Relaxed point defects in Cu2Ta4O11 (C2/c)

Each is one defect in a periodic cell, named by the atoms that it adds and removes. Nearby atoms may have rearranged, and its site needn't be the most stable one. Unless it was free, the lattice is the bulk crystal's, which may come from another functional.

Ta in place of one O atom (Cu12O65Ta25, charge -2, atomic moments summing to 0.8 μB), loosely relaxed in r2SCAN:
102
Lattice="-5.4088 -9.2907 0.0148 -5.4088 9.2907 0.0148 3.5856 0 -12.4559" pbc="T T T"
Ta -4.407 -4.671 -12.415
Cu -1.785 0.114 -12.412
Cu -1.806 6.157 -12.386
Cu -1.663 2.937 -12.318
O -4.569 3.232 -11.379
O -2.991 -5.399 -11.282
O -0.393 -2.538 -11.326
O -0.319 3.598 -11.255
O -3.01 7.076 -11.312
O -4.722 -3.139 -11.222
O 0.704 -0.028 -11.199
O -5.858 0.468 -11.193
O -3.051 0.792 -11.23
O -0.919 -4.711 -9.734
O -6.327 -1.635 -9.623
O -0.902 1.486 -9.637
Ta -4.664 -2.738 -9.363
Ta -0.737 -2.728 -9.36
Ta -4.701 3.44 -9.447
O -1.416 5.344 -9.354
O -4.079 5.364 -9.377
O -3.986 -7.06 -9.288
Ta -2.712 -5.539 -9.31
O -2.711 -3.206 -9.339
O -1.39 -0.864 -9.322
Ta -6.164 0.355 -9.289
Ta 0.748 0.388 -9.302
Ta -2.703 0.631 -9.291
O -6.739 2.288 -9.337
O -2.727 3.04 -9.339
Ta -0.795 3.479 -9.302
Ta -2.733 6.844 -9.346
O -2.714 9.202 -9.289
O -4.05 -0.868 -9.25
O -4.525 -4.718 -8.971
O 0.893 -1.604 -8.97
O -4.514 1.493 -9.016
O -0.712 -3.167 -7.478
O -6.111 -0.047 -7.389
O -0.732 3.083 -7.428
O -4.986 3.624 -7.407
O -2.42 7 -7.368
O -2.409 -5.373 -7.346
O -5.032 -2.626 -7.346
O 0.396 0.553 -7.325
O -2.402 0.882 -7.347
Cu -3.627 -3.148 -6.255
Cu -3.665 2.986 -6.262
Ta -6.303 -1.588 -6.233
Cu 1.762 -0.033 -6.22
Cu -3.622 0.05 -6.208
Ta -6.238 4.61 -6.233
Cu -3.658 6.217 -6.198
Cu -3.631 -6.118 -6.107
Ta -0.814 1.656 -6.111
O -2.2 -3.565 -5.148
O -4.848 -0.816 -5.069
O -7.666 -0.597 -5.101
O -2.289 2.532 -5.09
O -4.882 -6.905 -4.964
O -6.504 -3.084 -5
O -1.087 0.013 -5.03
O -6.572 3.184 -4.981
O -4.857 5.371 -5.033
O -8.314 1.57 -3.454
O -2.777 4.646 -3.486
O -2.735 -1.357 -3.422
O -3.263 -5.197 -3.171
Ta -2.574 -3.333 -3.233
O -4.519 -2.897 -3.152
Ta -0.975 -0.407 -3.181
Ta -6.573 -3.493 -3.124
O -0.577 -2.405 -3.137
Ta -4.607 -0.648 -3.092
Ta -7.968 -0.414 -3.121
O -6.056 0.754 -3.113
O -3.466 0.956 -3.105
Ta -6.685 2.674 -3.096
Ta -2.656 2.677 -3.077
O -4.633 3.292 -3.064
O -3.14 6.899 -3.09
O -4.516 9.042 -3.105
O -5.91 -5.308 -3.046
Ta -4.575 5.42 -3.01
O -0.981 1.563 -2.835
Ta -4.542 -6.722 -2.685
O -6.359 -1.53 -2.699
O -6.478 4.661 -2.502
O -2.669 -3.127 -1.154
O -1.385 -0.512 -1.154
O -7.999 -0.04 -1.224
O -2.552 3.105 -1.207
O -6.758 -3.666 -1.089
O -4.214 -0.787 -1.121
Ta -8.075 3.933 -1.052
O -4.188 5.335 -1.087
O -6.633 2.421 -0.954
Cu -5.383 -8.416 -0.595
Cu -5.122 -6.064 -0.213
Cu -4.935 -3.666 -0.214
Ta -2.686 -1.454 -0.013
Ta -8.263 1.368 0.002

Ta in place of one Cu atom (Cu11O66Ta25, charge +4), loosely relaxed in r2SCAN:
102
Lattice="-5.4088 -9.2907 0.0148 -5.4088 9.2907 0.0148 3.5856 0 -12.4559" pbc="T T T"
Cu -1.818 -6.152 -12.438
Cu -1.877 -3.121 -12.372
Ta 2.997 -0.322 -11.659
O 0.976 -0.052 -11.378
O -6.083 0.455 -11.43
O -0.411 3.661 -11.354
O -2.984 -5.291 -11.275
O -0.467 -2.578 -11.287
O -3.167 0.77 -11.266
O -2.923 7.095 -11.32
O -4.693 -3.078 -11.22
O -4.785 2.955 -11.162
O -0.864 1.48 -9.877
O -2.672 -9.162 -9.721
O -6.385 -1.598 -9.67
O -0.94 -4.663 -9.608
Ta -4.616 -2.674 -9.362
Ta -2.681 0.742 -9.368
O 1.327 2.255 -9.375
O -2.674 2.91 -9.361
O -4.02 5.269 -9.37
Ta -2.689 -5.632 -9.332
O -2.688 -2.883 -9.305
O -4.154 -0.72 -9.308
O -1.232 -0.73 -9.344
Ta 0.662 0.353 -9.301
O -6.684 2.254 -9.273
Ta -4.717 3.425 -9.315
Ta -0.65 3.418 -9.349
O -1.36 5.257 -9.343
Ta -0.753 -2.681 -9.213
Ta -2.677 6.621 -9.233
O 1 -1.615 -9.114
Ta -6.018 0.355 -9.149
O -4.436 -4.673 -9.034
O -4.464 1.511 -8.79
O -0.65 3.015 -7.488
O -2.405 -5.324 -7.39
O -0.673 -3.046 -7.389
O -5.042 -2.523 -7.376
O -6.354 -0.029 -7.405
O 0.494 0.53 -7.404
O -2.299 0.784 -7.395
O -2.423 6.94 -7.363
O -4.998 3.688 -7.315
Cu -3.509 -0.07 -6.268
Cu -3.574 -6.215 -6.229
Ta -0.923 -4.641 -6.218
Cu -3.636 -3.049 -6.246
Cu -8.982 0.034 -6.193
Ta -0.931 1.594 -6.201
Cu -3.587 3.168 -6.204
Cu -3.65 6.176 -6.192
Ta -6.351 -1.637 -6.144
O -4.809 -0.801 -5.16
O -4.775 -7.079 -5.084
O -2.262 -3.602 -5.098
O -7.644 -0.584 -5.054
O -2.185 2.588 -5.121
O -6.476 -3.117 -4.998
O -1.07 0.001 -5.023
O -6.527 3.16 -4.998
O -4.865 5.367 -5.044
O -2.679 4.762 -3.459
O -2.79 -1.469 -3.364
O -8.079 1.555 -3.392
Ta -4.541 -0.45 -3.249
Ta -1.108 -0.362 -3.191
O -3.105 0.891 -3.16
O -4.529 -9.177 -3.075
Ta -4.491 -6.927 -3.123
O -5.891 -5.449 -3.111
O -3.092 -5.435 -3.104
Ta -6.376 -3.507 -3.088
Ta -2.54 -3.478 -3.132
O -4.477 -3.27 -3.091
O -0.499 -2.247 -3.109
Ta -8.015 -0.442 -3.051
O -5.74 0.989 -3.122
Ta -6.51 2.806 -3.132
Ta -2.49 2.808 -3.054
O -4.497 3.282 -3.097
Ta -4.518 5.534 -3.105
O -3.27 7.063 -3.062
O -6.254 -1.474 -2.882
O -0.899 1.582 -2.733
O -6.322 4.738 -2.668
O -2.505 -3.026 -1.184
O -4.361 -0.734 -1.22
O -7.824 -0.015 -1.169
O -2.477 3.151 -1.188
O -4.232 -7.04 -1.124
O -6.783 -3.599 -1.126
O -6.817 2.568 -1.072
O -4.178 5.361 -1.133
O -1.298 -0.524 -0.967
Ta -3.089 -1.605 -0.145
Cu -5.794 -0.196 -0.14
Ta -8.124 1.585 -0.056
Ta -8.116 -4.615 0.021
Cu -5.418 3.132 0.015
Cu -5.432 6.145 -0.034

Ta in place of one Cu atom (Cu11O66Ta25, charge +3, atomic moments summing to 0.7 μB), loosely relaxed in r2SCAN:
102
Lattice="-5.4088 -9.2907 0.0148 -5.4088 9.2907 0.0148 3.5856 0 -12.4559" pbc="T T T"
Ta -4.54 -4.598 -12.426
Cu -1.917 -3.046 -12.365
Ta 2.996 -0.035 -11.775
O -6.005 0.484 -11.365
O -2.992 7.214 -11.356
O -3.005 -5.343 -11.27
O -0.488 -2.579 -11.274
O 0.871 -0.042 -11.348
O -3.142 0.766 -11.272
O -0.398 3.643 -11.347
O -4.636 -3.097 -11.193
O -4.774 2.989 -11.189
O -0.871 1.504 -9.828
O 2.767 0.036 -9.733
O -0.935 -4.659 -9.609
O -6.315 -1.625 -9.619
Ta -2.68 0.746 -9.357
O 1.36 2.227 -9.354
O -2.679 2.939 -9.363
O -3.983 5.297 -9.431
O -1.351 5.298 -9.367
Ta -2.686 6.725 -9.365
Ta -2.677 -5.663 -9.342
Ta -4.623 -2.702 -9.319
O -4.134 -0.725 -9.266
O -1.245 -0.723 -9.342
Ta 0.67 0.35 -9.343
O -6.691 2.245 -9.271
Ta -4.694 3.461 -9.344
Ta -0.675 3.461 -9.344
O -2.685 -2.881 -9.248
Ta -0.771 -2.679 -9.213
Ta -6.011 0.334 -9.154
O 0.97 -1.612 -9.06
O -4.428 -4.691 -9.007
O -4.467 1.529 -8.841
O -0.663 3.033 -7.484
O -2.381 -5.339 -7.385
O -0.651 -3.06 -7.381
O -6.318 -0.022 -7.385
O 0.474 0.537 -7.407
O -2.332 0.809 -7.384
O -2.42 6.967 -7.426
O -5.026 -2.546 -7.33
O -4.964 3.703 -7.334
Cu -3.559 -0.04 -6.262
Cu -3.57 -6.208 -6.229
Cu -3.608 -3.057 -6.214
Ta -6.397 -1.649 -6.168
Cu -8.999 0.013 -6.205
Ta -0.918 1.591 -6.218
Cu -3.556 3.188 -6.219
Ta -6.315 4.643 -6.213
Cu -3.661 6.208 -6.246
O -4.772 -7.071 -5.083
O -2.231 -3.629 -5.09
O -4.841 -0.808 -5.148
O -2.171 2.597 -5.117
O -6.489 -3.116 -4.984
O -7.671 -0.6 -5.047
O -1.071 0.007 -5.038
O -6.498 3.142 -5.002
O -4.837 5.375 -5.046
O -2.792 -1.484 -3.415
O -8.078 1.541 -3.395
O -2.673 4.761 -3.439
Ta -4.545 -0.478 -3.237
Ta -1.132 -0.368 -3.203
O -3.096 0.871 -3.161
O -4.543 -9.191 -3.091
Ta -4.484 -6.932 -3.123
O -5.878 -5.447 -3.1
O -3.088 -5.446 -3.094
Ta -6.36 -3.512 -3.08
Ta -2.526 -3.474 -3.117
O -4.471 -3.259 -3.096
O -0.529 -2.272 -3.108
O -5.723 0.983 -3.113
Ta -6.506 2.785 -3.141
Ta -2.488 2.799 -3.06
O -4.488 3.278 -3.09
Ta -4.522 5.514 -3.1
Ta -8.036 -0.459 -3.039
O -3.297 7.055 -3.035
O -6.269 -1.48 -2.865
O -0.898 1.584 -2.771
O -6.319 4.715 -2.674
O -2.512 -3.042 -1.19
O -4.311 -0.774 -1.216
O -7.849 -0.012 -1.172
O -2.446 3.156 -1.191
O -4.273 -7.125 -1.116
O -6.788 -3.598 -1.121
O -6.811 2.559 -1.075
O -4.202 5.36 -1.103
O -1.338 -0.484 -1.036
Ta -3.027 -1.617 -0.08
Cu -5.712 -0.173 -0.118
Cu -5.637 -6.484 0.015
Ta -8.106 1.585 -0.041
Cu -5.385 3.09 0.004
Cu -5.43 6.238 -0.021
